Relaxed structures: P63/mmc MgMoN2(0001) on I-42d CuGaSe2(103)

8 cells of MgMoN2(0001) on 1 of CuGaSe2(103), with [11-20] along [010]; the film is strained by −0.2% and −3.8% in the plane and +0.9% along its normal. The learned potential PET-MAD placed the film on the substrate, for up to three pairs of terminations. DFT then relaxed up to 6 Å on each side of the interface, with the rest of the substrate held and the rest of the film rigid, and the same atoms of each slab alone.

The interface (16 Cu, 16 Ga, 40 Mg, 40 Mo, 80 N and 32 Se atoms), relaxed in r2SCAN+rVV10:
224
Lattice="5.5943 0 0 -2.7971 10.0444 0 0 0 64.8" pbc="T T F"
Se 4.053 0.865 6.585
Se 1.378 7.05 7.429
Ga 2.309 9.265 7.676
Se 1.384 3.21 8.338
Cu 2.961 1.285 8.64
Ga 2.435 5.297 8.594
Se -1.388 9.44 9.153
Cu 0.094 7.519 9.424
Se -1.287 5.599 9.999
Ga 0.019 3.526 10.294
Se 4.153 1.66 10.708
Ga 2.824 9.808 11.098
Se 1.391 7.875 11.445
Cu 2.785 5.951 11.833
Se 1.42 4.018 12.246
Cu 2.797 2.091 12.63
Se 1.399 0.182 13.026
Ga 0 8.282 13.399
Se -1.42 6.355 13.783
Ga 0 4.428 14.167
Se 4.196 2.483 14.54
Cu 0 0.574 14.936
Se 1.42 8.691 15.32
Cu 2.797 6.765 15.704
Se 1.399 4.856 16.101
Ga 2.797 2.911 16.473
Se 1.377 0.984 16.857
Ga 0 9.101 17.242
Se -1.399 7.157 17.614
Cu 0 5.248 18.01
Se 4.217 3.321 18.395
Cu 0 1.394 18.779
Se 1.399 9.53 19.175
Ga 2.797 7.585 19.548
Se 1.377 5.658 19.932
Ga 2.797 3.731 20.316
Se 1.399 1.786 20.689
Cu 0 9.921 21.085
Se -1.377 7.995 21.469
Cu 0 6.068 21.854
Se 4.196 4.159 22.25
Ga 0 2.214 22.622
Se 4.174 0.287 23.006
Ga 2.797 8.405 23.391
Se 1.399 6.46 23.763
Cu 2.797 4.551 24.159
Se 1.42 2.624 24.544
Cu 2.797 0.697 24.928
Se -1.399 8.832 25.324
Ga 0.05 6.913 25.723
Se 4.178 4.999 26.038
Ga -0.03 3.08 26.406
Se 4.192 1.105 26.8
Cu 2.79 9.207 27.309
Se 1.437 7.275 27.637
Cu 2.978 5.458 28.048
Se 1.41 3.609 28.286
Ga 2.658 1.591 28.646
Se -1.348 9.677 29.34
Cu 4.746 0.027 29.534
Cu -0.506 4.039 29.567
Se -1.386 6.14 30.004
Ga 0.659 7.953 29.998
Se 4.053 2.122 30.525
Mg -0.077 0.406 32.095
Mg 2.737 0.442 32.094
Mg -0.091 5.442 32.128
Mg 2.767 5.493 32.101
N 1.341 4.603 33.257
N 4.121 4.584 33.305
N -1.465 9.622 33.273
N 1.325 9.619 33.291
N -0.068 2.035 33.374
N 2.719 2.039 33.4
N -0.064 7.065 33.363
N 2.722 7.069 33.373
Mo -0.068 3.718 34.535
Mo 2.729 3.718 34.541
Mo -0.068 8.741 34.533
Mo 2.727 8.74 34.534
Mo 1.329 1.235 34.612
Mo 4.124 1.238 34.608
Mo -1.467 6.258 34.607
Mo 1.33 6.259 34.605
N 1.329 4.562 35.85
N -0.069 2.076 35.895
N 2.726 2.075 35.903
N 4.128 4.56 35.86
N -0.069 7.099 35.89
N 2.728 7.099 35.892
N -1.469 9.581 35.851
N 1.329 9.582 35.855
Mg -0.07 0.391 37.195
Mg 2.727 0.391 37.195
Mg 1.328 2.915 37.203
Mg 4.126 2.914 37.204
Mg -0.069 5.414 37.193
Mg 2.728 5.414 37.193
Mg -1.468 7.936 37.201
Mg 1.329 7.935 37.201
N 1.329 1.238 38.563
N 4.126 1.238 38.563
N -0.07 3.749 38.563
N 2.727 3.749 38.563
N -1.468 6.26 38.563
N 1.329 6.26 38.563
N -0.07 8.771 38.563
N 2.727 8.771 38.563
Mo -0.072 2.075 39.865
Mo 2.725 2.075 39.865
Mo 1.326 4.586 39.865
Mo 4.123 4.586 39.865
Mo -0.072 7.097 39.865
Mo 2.725 7.097 39.865
Mo -1.471 9.608 39.865
Mo 1.326 9.608 39.865
N 1.329 1.241 41.166
N 4.126 1.241 41.166
N -0.07 3.752 41.166
N 2.727 3.752 41.166
N -1.468 6.263 41.166
N 1.329 6.263 41.166
N -0.07 8.774 41.166
N 2.727 8.774 41.166
Mg -0.069 0.398 42.514
Mg 2.728 0.398 42.514
Mg 1.33 2.909 42.514
Mg 4.127 2.909 42.514
Mg -0.069 5.42 42.514
Mg 2.728 5.42 42.514
Mg -1.467 7.931 42.514
Mg 1.33 7.931 42.514
N -0.068 2.065 43.864
N 2.729 2.065 43.864
N 1.331 4.576 43.864
N 4.128 4.576 43.864
N -0.068 7.087 43.864
N 2.729 7.087 43.864
N -1.467 9.598 43.864
N 1.331 9.598 43.864
Mo 1.333 1.228 45.166
Mo 4.13 1.228 45.166
Mo -0.066 3.739 45.166
Mo 2.732 3.739 45.166
Mo -1.464 6.25 45.166
Mo 1.333 6.25 45.166
Mo -0.066 8.761 45.166
Mo 2.731 8.761 45.166
N -0.068 2.062 46.467
N 2.729 2.062 46.467
N 1.33 4.573 46.467
N 4.127 4.573 46.467
N -0.068 7.085 46.467
N 2.729 7.085 46.467
N -1.467 9.596 46.467
N 1.33 9.596 46.467
Mg -0.069 0.394 47.817
Mg 2.728 0.394 47.817
Mg 1.33 2.905 47.817
Mg 4.127 2.905 47.817
Mg -0.069 5.417 47.817
Mg 2.728 5.417 47.817
Mg -1.467 7.928 47.817
Mg 1.33 7.928 47.817
N 1.329 1.238 49.165
N 4.126 1.238 49.165
N -0.07 3.749 49.165
N 2.727 3.749 49.165
N -1.468 6.26 49.165
N 1.329 6.26 49.165
N -0.07 8.771 49.165
N 2.727 8.771 49.165
Mo -0.072 2.075 50.467
Mo 2.725 2.075 50.467
Mo 1.326 4.586 50.467
Mo 4.123 4.586 50.467
Mo -0.072 7.097 50.467
Mo 2.725 7.097 50.467
Mo -1.471 9.608 50.467
Mo 1.326 9.608 50.467
N 1.329 1.241 51.769
N 4.126 1.241 51.769
N -0.07 3.752 51.769
N 2.727 3.752 51.769
N -1.468 6.263 51.769
N 1.329 6.263 51.769
N -0.07 8.774 51.769
N 2.727 8.774 51.769
Mg -0.068 0.402 53.121
Mg 2.729 0.402 53.121
Mg 1.331 2.903 53.126
Mg 4.129 2.903 53.126
Mg -0.068 5.424 53.121
Mg 2.729 5.424 53.121
Mg -1.466 7.925 53.126
Mg 1.331 7.925 53.126
N 1.332 4.59 54.434
N 4.129 4.59 54.434
N -1.465 9.612 54.434
N 1.332 9.612 54.434
N -0.066 2.049 54.474
N 2.731 2.049 54.474
N -0.066 7.071 54.474
N 2.731 7.071 54.474
Mo -0.065 3.75 55.72
Mo 2.732 3.75 55.72
Mo -0.065 8.772 55.72
Mo 2.732 8.772 55.72
Mo 1.333 1.214 55.793
Mo 4.13 1.214 55.793
Mo -1.464 6.236 55.793
Mo 1.333 6.236 55.793
N -0.066 2.078 57.04
N 2.731 2.078 57.04
N 1.331 4.563 56.973
N 4.129 4.563 56.973
N -0.066 7.101 57.04
N 2.731 7.101 57.04
N -1.466 9.585 56.973
N 1.331 9.585 56.973
Mg 1.333 2.959 58.243
Mg 4.13 2.959 58.243
Mg -1.464 7.982 58.243
Mg 1.333 7.982 58.243

The strained slab of P63/mmc MgMoN2(0001) alone (40 Mg, 40 Mo and 80 N atoms), relaxed in r2SCAN+rVV10:
160
Lattice="5.5943 0 0 -2.7971 10.0444 0 0 0 40.32" pbc="T T F"
Mg -0.081 0.454 7.117
Mg 2.716 0.454 7.117
Mg -0.081 5.476 7.117
Mg 2.716 5.476 7.117
N 1.317 4.615 8.283
N 4.115 4.615 8.283
N -1.48 9.637 8.283
N 1.317 9.637 8.283
N -0.081 2.051 8.352
N 2.716 2.051 8.352
N -0.081 7.073 8.352
N 2.716 7.073 8.352
Mo -0.081 3.733 9.526
Mo 2.716 3.733 9.526
Mo -0.081 8.755 9.526
Mo 2.716 8.755 9.526
Mo 1.318 1.247 9.596
Mo 4.115 1.247 9.596
Mo -1.479 6.269 9.596
Mo 1.318 6.269 9.596
N 1.318 4.57 10.85
N 4.115 4.57 10.85
N -1.479 9.592 10.85
N 1.318 9.592 10.85
N -0.081 2.089 10.883
N 2.716 2.089 10.883
N -0.081 7.111 10.883
N 2.716 7.111 10.883
Mg -0.081 0.401 12.196
Mg 2.716 0.402 12.196
Mg 1.318 2.923 12.204
Mg 4.115 2.923 12.204
Mg -0.081 5.424 12.196
Mg 2.716 5.424 12.196
Mg -1.479 7.945 12.204
Mg 1.318 7.945 12.204
N 1.318 1.248 13.556
N 4.115 1.248 13.556
N -0.081 3.759 13.556
N 2.716 3.759 13.556
N -1.479 6.27 13.556
N 1.318 6.27 13.556
N -0.081 8.781 13.556
N 2.716 8.781 13.556
Mo -0.083 2.085 14.858
Mo 2.714 2.085 14.858
Mo 1.315 4.596 14.858
Mo 4.112 4.596 14.858
Mo -0.083 7.107 14.858
Mo 2.714 7.107 14.858
Mo -1.482 9.618 14.858
Mo 1.315 9.618 14.858
N 1.318 1.251 16.159
N 4.115 1.251 16.159
N -0.081 3.762 16.159
N 2.716 3.762 16.159
N -1.48 6.273 16.159
N 1.318 6.273 16.159
N -0.081 8.784 16.159
N 2.716 8.784 16.159
Mg -0.08 0.408 17.507
Mg 2.717 0.408 17.507
Mg 1.319 2.919 17.507
Mg 4.116 2.919 17.507
Mg -0.08 5.43 17.507
Mg 2.717 5.43 17.507
Mg -1.479 7.941 17.507
Mg 1.319 7.941 17.507
N -0.079 2.075 18.857
N 2.718 2.075 18.857
N 1.319 4.586 18.857
N 4.117 4.586 18.857
N -0.079 7.098 18.857
N 2.718 7.098 18.857
N -1.478 9.609 18.857
N 1.319 9.609 18.857
Mo 1.322 1.238 20.159
Mo 4.119 1.238 20.159
Mo -0.077 3.749 20.159
Mo 2.72 3.749 20.159
Mo -1.475 6.261 20.159
Mo 1.322 6.261 20.159
Mo -0.077 8.772 20.159
Mo 2.72 8.772 20.159
N -0.079 2.073 21.46
N 2.718 2.073 21.46
N 1.319 4.584 21.46
N 4.116 4.584 21.46
N -0.079 7.095 21.46
N 2.718 7.095 21.46
N -1.478 9.606 21.46
N 1.319 9.606 21.46
Mg -0.08 0.405 22.81
Mg 2.717 0.405 22.81
Mg 1.319 2.916 22.81
Mg 4.116 2.916 22.81
Mg -0.08 5.427 22.81
Mg 2.717 5.427 22.81
Mg -1.478 7.938 22.81
Mg 1.319 7.938 22.81
N 1.318 1.248 24.158
N 4.115 1.248 24.158
N -0.081 3.759 24.158
N 2.716 3.759 24.158
N -1.479 6.27 24.158
N 1.318 6.27 24.158
N -0.081 8.781 24.158
N 2.716 8.781 24.158
Mo -0.083 2.085 25.46
Mo 2.714 2.085 25.46
Mo 1.315 4.596 25.46
Mo 4.112 4.596 25.46
Mo -0.083 7.107 25.46
Mo 2.714 7.107 25.46
Mo -1.482 9.618 25.46
Mo 1.315 9.618 25.46
N 1.318 1.251 26.761
N 4.115 1.251 26.761
N -0.081 3.762 26.761
N 2.716 3.762 26.761
N -1.48 6.273 26.761
N 1.318 6.273 26.761
N -0.081 8.784 26.761
N 2.716 8.784 26.761
Mg -0.079 0.412 28.114
Mg 2.718 0.412 28.114
Mg 1.32 2.913 28.119
Mg 4.118 2.913 28.119
Mg -0.079 5.434 28.114
Mg 2.718 5.434 28.114
Mg -1.477 7.936 28.119
Mg 1.32 7.936 28.119
N 1.321 4.6 29.427
N 4.118 4.6 29.427
N -1.476 9.622 29.427
N 1.321 9.622 29.427
N -0.077 2.059 29.467
N 2.72 2.059 29.467
N -0.077 7.081 29.467
N 2.72 7.081 29.467
Mo -0.076 3.76 30.713
Mo 2.721 3.76 30.713
Mo -0.076 8.782 30.713
Mo 2.721 8.782 30.713
Mo 1.322 1.224 30.786
Mo 4.119 1.224 30.786
Mo -1.476 6.246 30.786
Mo 1.322 6.246 30.786
N -0.077 2.089 32.033
N 2.72 2.089 32.033
N 1.32 4.574 31.966
N 4.117 4.574 31.966
N -0.077 7.111 32.033
N 2.72 7.111 32.033
N -1.477 9.596 31.966
N 1.32 9.596 31.966
Mg 1.322 2.97 33.236
Mg 4.119 2.97 33.236
Mg -1.475 7.992 33.236
Mg 1.322 7.992 33.236

The interface (16 Cu, 16 Ga, 40 Mg, 40 Mo, 80 N and 32 Se atoms), relaxed in r2SCAN+rVV10:
224
Lattice="5.5943 0 0 -2.7971 10.0444 0 0 0 64.8" pbc="T T F"
Se -1.743 9.321 6.614
Cu 2.649 0.664 7.324
Se -1.509 5.571 7.252
Cu -0.469 7.651 7.72
Ga -0.432 3.937 8.422
Se 4.246 1.71 8.521
Ga 2.873 9.735 8.725
Se 1.408 7.808 9.154
Cu 3.032 5.923 9.367
Se 1.428 4.074 9.925
Cu 2.714 2.082 10.358
Se 1.384 0.133 10.738
Ga 0.028 8.256 11.084
Se -1.431 6.341 11.464
Ga 0 4.428 11.868
Se 4.196 2.483 12.241
Cu 0 0.574 12.637
Se 1.42 8.691 13.021
Cu 2.797 6.765 13.406
Se 1.399 4.856 13.802
Ga 2.797 2.911 14.174
Se 1.377 0.984 14.559
Ga 0 9.101 14.943
Se -1.399 7.157 15.316
Cu 0 5.248 15.712
Se 4.217 3.321 16.096
Cu 0 1.394 16.48
Se 1.399 9.53 16.877
Ga 2.797 7.585 17.249
Se 1.377 5.658 17.633
Ga 2.797 3.731 18.018
Se 1.399 1.786 18.39
Cu 0 9.921 18.786
Se -1.377 7.995 19.171
Cu 0 6.068 19.555
Se 4.196 4.159 19.951
Ga 0 2.214 20.323
Se 4.174 0.287 20.708
Ga 2.797 8.405 21.092
Se 1.399 6.46 21.465
Cu 2.797 4.551 21.861
Se 1.42 2.624 22.245
Cu 2.797 0.697 22.629
Se -1.399 8.832 23.026
Ga 0 6.888 23.398
Se 4.174 4.961 23.782
Ga 0 3.034 24.167
Se 4.196 1.089 24.539
Cu 2.797 9.225 24.935
Se 1.461 7.309 25.307
Cu 2.771 5.356 25.699
Se 1.414 3.448 26.105
Ga 2.901 1.56 26.563
Se -1.372 9.642 26.783
Ga 0.072 7.757 27.253
Se -1.267 5.746 27.479
Cu 0.071 3.782 28.085
Cu 5.399 0.013 28.512
Se 4.165 2 28.485
Se 1.436 8.079 29.28
Ga 3.511 6.567 29.578
Se 1.479 4.185 30.072
Se 1.514 0.436 30.227
Ga 1.54 2.296 31.735
Mg -0.164 4.494 31.947
Mg 2.617 5.954 31.9
Mg -0.037 9.146 31.96
Mg 2.775 9.334 31.952
N 0.022 2.636 33.11
N 4.136 0.041 33.181
N 2.716 2.583 33.209
N 4.079 5.15 33.225
N 2.724 7.626 33.223
N 1.359 0.046 33.261
N 1.318 5.146 33.268
N -0.064 7.618 33.278
Mo -0.05 0.935 34.44
Mo 4.132 3.44 34.417
Mo 2.746 0.918 34.463
Mo 1.349 3.46 34.487
Mo -0.076 5.978 34.499
Mo 2.723 5.959 34.534
Mo 1.337 8.449 34.513
Mo -1.46 8.451 34.52
N -0.062 2.605 35.735
N 1.34 0.109 35.786
N 4.148 0.108 35.765
N 2.753 2.602 35.753
N 1.327 5.118 35.809
N 4.131 5.095 35.782
N -0.065 7.626 35.816
N 2.735 7.626 35.817
Mg 1.342 1.765 37.095
Mg 4.142 1.765 37.092
Mg -0.064 4.268 37.104
Mg 2.738 4.268 37.109
Mg -1.458 6.779 37.125
Mg 1.337 6.783 37.129
Mg -0.056 9.304 37.112
Mg 2.741 9.302 37.111
N -0.058 0.921 38.471
N 2.739 0.921 38.471
N 1.34 3.432 38.471
N 4.138 3.432 38.471
N -0.058 5.944 38.471
N 2.739 5.944 38.471
N -1.457 8.455 38.471
N 1.34 8.455 38.471
Mo 1.338 0.084 39.773
Mo 4.135 0.084 39.773
Mo -0.061 2.595 39.773
Mo 2.736 2.595 39.773
Mo 1.338 5.107 39.773
Mo 4.135 5.107 39.773
Mo -0.061 7.618 39.773
Mo 2.736 7.618 39.773
N -0.058 0.919 41.075
N 2.739 0.919 41.075
N 1.34 3.43 41.075
N 4.137 3.43 41.075
N -0.058 5.941 41.075
N 2.739 5.941 41.075
N -1.457 8.452 41.075
N 1.34 8.452 41.075
Mg 1.341 1.762 42.422
Mg 4.138 1.762 42.422
Mg -0.057 4.273 42.422
Mg 2.74 4.273 42.422
Mg -1.456 6.784 42.422
Mg 1.341 6.784 42.422
Mg -0.057 9.295 42.422
Mg 2.74 9.295 42.422
N 1.342 0.094 43.773
N 4.139 0.094 43.773
N -0.057 2.605 43.773
N 2.741 2.605 43.773
N 1.342 5.116 43.773
N 4.139 5.116 43.773
N -0.057 7.627 43.773
N 2.741 7.627 43.773
Mo -0.054 0.931 45.074
Mo 2.743 0.931 45.074
Mo 1.344 3.442 45.074
Mo 4.142 3.442 45.074
Mo -0.054 5.953 45.074
Mo 2.743 5.953 45.074
Mo -1.453 8.464 45.074
Mo 1.344 8.464 45.074
N 1.342 0.097 46.376
N 4.139 0.097 46.376
N -0.057 2.608 46.376
N 2.74 2.608 46.376
N 1.342 5.119 46.376
N 4.139 5.119 46.376
N -0.057 7.63 46.376
N 2.74 7.63 46.376
Mg 1.341 1.765 47.726
Mg 4.139 1.765 47.726
Mg -0.057 4.276 47.726
Mg 2.74 4.276 47.726
Mg -1.456 6.787 47.726
Mg 1.341 6.787 47.726
Mg -0.057 9.298 47.726
Mg 2.74 9.298 47.726
N -0.058 0.921 49.074
N 2.739 0.921 49.074
N 1.34 3.432 49.074
N 4.138 3.432 49.074
N -0.058 5.944 49.074
N 2.739 5.944 49.074
N -1.457 8.455 49.074
N 1.34 8.455 49.074
Mo 1.338 0.084 50.376
Mo 4.135 0.084 50.376
Mo -0.061 2.595 50.376
Mo 2.736 2.595 50.376
Mo 1.338 5.107 50.376
Mo 4.135 5.107 50.376
Mo -0.061 7.618 50.376
Mo 2.736 7.618 50.376
N -0.058 0.919 51.677
N 2.739 0.919 51.677
N 1.34 3.43 51.677
N 4.137 3.43 51.677
N -0.058 5.941 51.677
N 2.739 5.941 51.677
N -1.457 8.452 51.677
N 1.34 8.452 51.677
Mg 1.343 1.767 53.035
Mg 4.14 1.767 53.035
Mg -0.056 4.269 53.029
Mg 2.741 4.269 53.029
Mg -1.454 6.789 53.035
Mg 1.343 6.789 53.035
Mg -0.056 9.291 53.029
Mg 2.741 9.291 53.029
N 1.344 0.081 54.342
N 4.141 0.081 54.342
N 1.344 5.103 54.342
N 4.141 5.103 54.342
N -0.055 2.622 54.382
N 2.742 2.622 54.382
N -0.055 7.644 54.382
N 2.742 7.644 54.382
Mo -0.053 0.921 55.628
Mo 2.744 0.921 55.628
Mo -0.053 5.943 55.628
Mo 2.744 5.943 55.628
Mo 1.344 3.457 55.701
Mo 4.141 3.457 55.701
Mo -1.453 8.479 55.701
Mo 1.344 8.479 55.701
N 1.343 0.107 56.882
N 4.14 0.107 56.882
N -0.055 2.592 56.948
N 2.743 2.592 56.948
N 1.343 5.129 56.882
N 4.14 5.129 56.882
N -0.055 7.614 56.948
N 2.743 7.614 56.948
Mg 1.345 1.711 58.151
Mg 4.142 1.711 58.151
Mg -1.452 6.733 58.151
Mg 1.345 6.733 58.151
